Relaxed structures: F-43m GaAs(110) on P-3m1 CaMg2As2(10-11)

6 cells of GaAs(110) on 4 of CaMg2As2(10-11), with [1-10] along [2-1-1-3]; the film is strained by +4.3% and −1.4% in the plane and −0.1% along its normal. The learned potential PET-MAD placed the film on the substrate, for up to three pairs of terminations. DFT then relaxed up to 6 Å on each side of the interface, with the rest of the substrate held and the rest of the film rigid, and the same atoms of each slab alone.

The interface (120 As, 24 Ca, 72 Ga and 48 Mg atoms), relaxed in r2SCAN+rVV10:
264
Lattice="2.1677 8.031 0 -15.174 8.031 0 0 0 56" pbc="T T F"
Mg -6.505 3.81 6.675
Mg -2.169 3.81 6.675
Mg -13.008 11.841 6.675
Mg -8.672 11.841 6.675
As -8.672 5.143 7.108
As -4.336 5.143 7.108
As -0.001 5.143 7.108
As -10.84 13.174 7.108
Ca -10.839 7.335 7.475
Ca -6.504 7.335 7.475
Ca -2.168 7.335 7.475
Ca -13.007 15.366 7.475
As -2.17 1.392 7.654
As -13.008 9.423 7.654
As -8.673 9.423 7.654
As -4.337 9.423 7.654
Mg -4.337 2.651 8.471
Mg -0.001 2.651 8.471
Mg -10.84 10.682 8.471
Mg -6.504 10.682 8.471
Mg -8.672 5.541 9.727
Mg -4.336 5.541 9.727
Mg -0.001 5.541 9.727
Mg -10.839 13.572 9.727
As -10.84 6.877 10.452
As -6.505 6.877 10.452
As -2.169 6.877 10.452
As -13.008 14.908 10.452
Ca -13.007 9.048 10.736
Ca -8.671 9.048 10.736
Ca -4.336 9.048 10.736
Ca 0 9.048 10.736
As -4.336 3.16 11.05
As -0.001 3.16 11.05
As -10.839 11.191 11.05
As -6.504 11.191 11.05
Mg -6.503 4.477 11.736
Mg -2.168 4.477 11.736
Mg -13.006 12.508 11.736
Mg -8.671 12.508 11.736
Mg -10.839 7.329 13.059
Mg -6.503 7.329 13.059
Mg -2.168 7.329 13.059
Mg -13.006 15.36 13.059
As -13.006 8.637 13.783
As -8.671 8.637 13.783
As -4.335 8.637 13.783
As 0 8.637 13.783
Ca -4.335 2.765 14.057
Ca 0 2.765 14.057
Ca -10.839 10.796 14.057
Ca -6.503 10.796 14.057
As -6.503 4.924 14.331
As -2.168 4.924 14.331
As -13.006 12.955 14.331
As -8.671 12.955 14.331
Mg -8.671 6.232 15.055
Mg -4.335 6.232 15.055
Mg 0 6.232 15.055
Mg -10.839 14.263 15.055
Mg -13.006 9.084 16.378
Mg -8.671 9.084 16.378
Mg -4.335 9.084 16.378
Mg 0 9.084 16.378
As -4.335 2.362 17.102
As 0 2.362 17.102
As -10.839 10.393 17.102
As -6.503 10.393 17.102
Ca -6.503 4.52 17.376
Ca -2.168 4.52 17.376
Ca -13.006 12.551 17.376
Ca -8.671 12.551 17.376
As -8.671 6.679 17.65
As -4.335 6.679 17.65
As 0 6.679 17.65
As -10.839 14.71 17.65
Mg -10.839 7.988 18.374
Mg -6.503 7.988 18.374
Mg -2.168 7.988 18.374
Mg -13.006 16.019 18.374
Mg -4.335 2.808 19.697
Mg 0 2.808 19.697
Mg -10.839 10.839 19.697
Mg -6.503 10.839 19.697
As -6.506 4.124 20.296
As -8.723 12.162 20.389
As -2.145 4.106 20.469
Ca -4.325 6.276 20.636
As -12.975 12.146 20.576
Ca -10.857 14.317 20.593
Ca -8.689 6.227 20.665
Ca 0.013 6.289 20.784
As -6.491 8.427 20.896
As -10.884 8.351 20.956
As -2.133 8.469 21.002
As 0.017 0.423 21.063
Mg -8.7 9.667 21.512
Mg -4.339 9.774 21.64
Mg -2.172 1.766 21.78
Mg -12.951 9.716 21.769
Mg -6.518 4.598 22.851
Mg -8.705 12.523 22.997
Mg -2.157 4.729 23.07
Mg -12.925 12.669 23.238
As -4.387 6.006 23.537
As -8.688 5.779 23.648
As 0.002 6.012 23.819
Ca -6.511 7.952 23.8
As -8.637 9.999 24.017
Ca -10.685 7.87 24.086
Ca -2.306 8.098 24.087
Ca -0.076 0.056 24.18
As -4.343 10.278 24.194
As -12.85 10.101 24.424
As -10.786 13.812 24.431
As -2.156 2.388 24.621
Mg -6.554 11.402 24.718
Mg -4.5 3.803 24.914
Mg 0.071 3.735 25.138
Mg -10.554 11.274 25.134
Ga -11.633 13.846 26.931
As -9.243 6.941 26.98
As -3.677 5.128 27.134
As -14.715 8.084 27.078
As -2.576 9.161 27.067
Ga -12.968 9.808 27.072
As -8.137 10.976 27.136
Ga -2.822 2.728 27.203
As -13.538 12.182 27.192
Ga -2.021 6.866 27.627
Ga -8.636 4.683 27.694
Ga -7.59 8.616 27.655
As -11.298 9.465 29.012
As -10.209 13.499 29.027
Ga -4.982 5.601 29.131
Ga -10.487 7.134 29.125
As -5.798 7.989 29.149
Ga -3.909 9.607 29.071
As -1.386 2.601 29.183
As -6.858 3.977 29.156
Ga 1.526 8.297 29.203
Ga -9.445 11.168 29.229
Ga 0.455 4.294 29.266
As -0.326 6.612 29.29
Ga -2.846 2.993 31.125
As -9.093 6.699 31.128
As -2.577 9.384 31.137
Ga -12.587 9.696 31.117
Ga -11.506 13.729 31.122
As -3.646 5.349 31.169
Ga -1.804 7.033 31.191
As -14.446 8.024 31.191
Ga -7.211 8.345 31.166
As -7.996 10.71 31.158
As -13.341 12.034 31.225
Ga -6.119 12.371 31.165
As -1.472 2.676 33.151
As -6.892 4.014 33.151
Ga 0.395 4.343 33.151
Ga -5.024 5.682 33.151
As -0.389 6.691 33.151
Ga -10.443 7.02 33.151
As -5.808 8.03 33.151
Ga 1.479 8.359 33.151
As -11.227 9.368 33.151
Ga -3.94 9.697 33.151
Ga -9.36 11.036 33.151
As -10.143 13.384 33.151
Ga -2.856 3.005 35.146
As -3.64 5.353 35.146
As -9.059 6.691 35.146
Ga -1.773 7.02 35.146
As -14.479 8.03 35.146
Ga -7.192 8.359 35.146
As -2.556 9.368 35.146
Ga -12.611 9.697 35.146
As -7.976 10.707 35.146
As -13.395 12.045 35.146
Ga -6.108 12.374 35.146
Ga -11.527 13.713 35.146
As -1.472 2.676 37.141
As -6.892 4.014 37.141
Ga 0.395 4.343 37.141
Ga -5.024 5.682 37.141
As -0.389 6.691 37.141
Ga -10.443 7.02 37.141
As -5.808 8.03 37.141
Ga 1.479 8.359 37.141
As -11.227 9.368 37.141
Ga -3.94 9.697 37.141
Ga -9.36 11.036 37.141
As -10.143 13.384 37.141
Ga -2.856 3.005 39.136
As -3.64 5.353 39.136
As -9.059 6.691 39.136
Ga -1.773 7.02 39.136
As -14.479 8.03 39.136
Ga -7.192 8.359 39.136
As -2.556 9.368 39.136
Ga -12.611 9.697 39.136
As -7.976 10.707 39.136
As -13.395 12.045 39.136
Ga -6.108 12.374 39.136
Ga -11.527 13.713 39.136
As -1.472 2.676 41.131
As -6.892 4.014 41.131
Ga 0.395 4.343 41.131
Ga -5.024 5.682 41.131
As -0.389 6.691 41.131
Ga -10.443 7.02 41.131
As -5.808 8.03 41.131
Ga 1.479 8.359 41.131
As -11.227 9.368 41.131
Ga -3.94 9.697 41.131
Ga -9.36 11.036 41.131
As -10.143 13.384 41.131
Ga -2.856 3.005 43.126
As -3.64 5.353 43.126
As -9.059 6.691 43.126
Ga -1.773 7.02 43.126
As -14.479 8.03 43.126
Ga -7.192 8.359 43.126
As -2.556 9.368 43.126
Ga -12.611 9.697 43.126
As -7.976 10.707 43.126
As -13.395 12.045 43.126
Ga -6.108 12.374 43.126
Ga -11.527 13.713 43.126
As -1.497 2.683 45.134
As -6.916 4.022 45.134
Ga 0.381 4.347 45.106
Ga -5.038 5.686 45.106
As -0.413 6.699 45.134
Ga -10.458 7.024 45.106
As -5.832 8.037 45.134
Ga 1.465 8.363 45.106
As -11.252 9.376 45.134
Ga -3.954 9.701 45.106
Ga -9.374 11.04 45.106
As -10.168 13.391 45.134
As -3.632 5.356 47.105
As -9.052 6.695 47.105
As -14.471 8.033 47.105
As -2.548 9.371 47.105
As -7.968 10.71 47.105
As -13.387 12.049 47.105
Ga -2.846 3.009 47.191
Ga -1.762 7.025 47.191
Ga -7.181 8.363 47.191
Ga -12.601 9.702 47.191
Ga -6.097 12.379 47.191
Ga -11.517 13.717 47.191
Ga -0.001 4.441 48.69
Ga -5.42 5.779 48.69
Ga -10.84 7.118 48.69
Ga 1.083 8.456 48.69
Ga -4.337 9.795 48.69
Ga -9.756 11.133 48.69
As -1.661 2.729 49.338
As -7.08 4.068 49.338
As -0.577 6.745 49.338
As -5.997 8.083 49.338
As -11.416 9.422 49.338
As -10.332 13.437 49.338

The strained slab of F-43m GaAs(110) alone (72 As and 72 Ga atoms), relaxed in r2SCAN+rVV10:
144
Lattice="2.1677 8.031 0 -15.174 8.031 0 0 0 35.84" pbc="T T F"
As -3.827 5.398 6.724
As -9.248 6.737 6.723
As -14.667 8.075 6.722
As -2.744 9.413 6.723
As -8.163 10.752 6.724
As -13.581 12.09 6.724
Ga -3.261 3.098 7.382
Ga -2.176 7.114 7.382
Ga -7.596 8.452 7.382
Ga -13.016 9.79 7.382
Ga -6.512 12.468 7.382
Ga -11.931 13.806 7.381
Ga 0.402 4.333 8.868
Ga -5.017 5.673 8.868
Ga -10.437 7.011 8.868
Ga 1.486 8.349 8.868
Ga -3.933 9.688 8.868
Ga -9.353 11.026 8.869
As -1.47 2.669 8.955
As -6.889 4.007 8.955
As -0.385 6.684 8.955
As -5.805 8.023 8.954
As -11.224 9.361 8.955
As -10.141 13.376 8.955
As -3.668 5.351 10.921
As -9.088 6.689 10.921
As -14.507 8.027 10.921
As -2.584 9.366 10.921
As -8.003 10.704 10.921
As -13.423 12.043 10.921
Ga -2.878 3 10.956
Ga -1.794 7.015 10.955
Ga -7.214 8.353 10.955
Ga -12.633 9.692 10.955
Ga -6.13 12.369 10.955
Ga -11.55 13.707 10.955
As -1.482 2.668 12.933
As -6.901 4.007 12.933
Ga 0.385 4.336 12.933
Ga -5.034 5.674 12.933
As -0.398 6.684 12.933
Ga -10.453 7.013 12.933
As -5.818 8.022 12.933
Ga 1.469 8.351 12.933
As -11.237 9.361 12.933
Ga -3.95 9.69 12.933
Ga -9.369 11.028 12.933
As -10.153 13.376 12.933
Ga -2.866 2.997 14.928
As -3.65 5.345 14.928
As -9.069 6.684 14.928
Ga -1.782 7.013 14.928
As -14.488 8.022 14.928
Ga -7.202 8.351 14.928
As -2.566 9.361 14.928
Ga -12.621 9.69 14.928
As -7.985 10.699 14.928
As -13.405 12.038 14.928
Ga -6.118 12.367 14.928
Ga -11.537 13.705 14.928
As -1.482 2.668 16.923
As -6.901 4.007 16.923
Ga 0.385 4.336 16.923
Ga -5.034 5.674 16.923
As -0.398 6.684 16.923
Ga -10.453 7.013 16.923
As -5.818 8.022 16.923
Ga 1.469 8.351 16.923
As -11.237 9.361 16.923
Ga -3.95 9.69 16.923
Ga -9.369 11.028 16.923
As -10.153 13.376 16.923
Ga -2.866 2.997 18.918
As -3.65 5.345 18.918
As -9.069 6.684 18.918
Ga -1.782 7.013 18.918
As -14.488 8.022 18.918
Ga -7.202 8.351 18.918
As -2.566 9.361 18.918
Ga -12.621 9.69 18.918
As -7.985 10.699 18.918
As -13.405 12.038 18.918
Ga -6.118 12.367 18.918
Ga -11.537 13.705 18.918
As -1.482 2.668 20.913
As -6.901 4.007 20.913
Ga 0.385 4.336 20.913
Ga -5.034 5.674 20.913
As -0.398 6.684 20.913
Ga -10.453 7.013 20.913
As -5.818 8.022 20.913
Ga 1.469 8.351 20.913
As -11.237 9.361 20.913
Ga -3.95 9.69 20.913
Ga -9.369 11.028 20.913
As -10.153 13.376 20.913
Ga -2.866 2.997 22.908
As -3.65 5.345 22.908
As -9.069 6.684 22.908
Ga -1.782 7.013 22.908
As -14.488 8.022 22.908
Ga -7.202 8.351 22.908
As -2.566 9.361 22.908
Ga -12.621 9.69 22.908
As -7.985 10.699 22.908
As -13.405 12.038 22.908
Ga -6.118 12.367 22.908
Ga -11.537 13.705 22.908
As -1.507 2.676 24.916
As -6.926 4.014 24.916
Ga 0.371 4.34 24.888
Ga -5.048 5.678 24.888
As -0.423 6.692 24.916
Ga -10.467 7.017 24.888
As -5.842 8.03 24.916
Ga 1.455 8.355 24.888
As -11.261 9.368 24.916
Ga -3.964 9.694 24.888
Ga -9.383 11.032 24.888
As -10.177 13.384 24.916
As -3.642 5.349 26.887
As -9.061 6.687 26.887
As -14.48 8.026 26.887
As -2.558 9.364 26.887
As -7.977 10.703 26.887
As -13.397 12.041 26.887
Ga -2.856 3.002 26.974
Ga -1.772 7.017 26.974
Ga -7.191 8.356 26.974
Ga -12.61 9.694 26.974
Ga -6.107 12.371 26.974
Ga -11.527 13.71 26.974
Ga -0.011 4.433 28.472
Ga -5.43 5.772 28.472
Ga -10.849 7.11 28.472
Ga 1.073 8.449 28.472
Ga -4.346 9.787 28.472
Ga -9.766 11.126 28.472
As -1.671 2.722 29.12
As -7.09 4.06 29.12
As -0.587 6.737 29.12
As -6.006 8.076 29.12
As -11.426 9.414 29.12
As -10.342 13.43 29.12
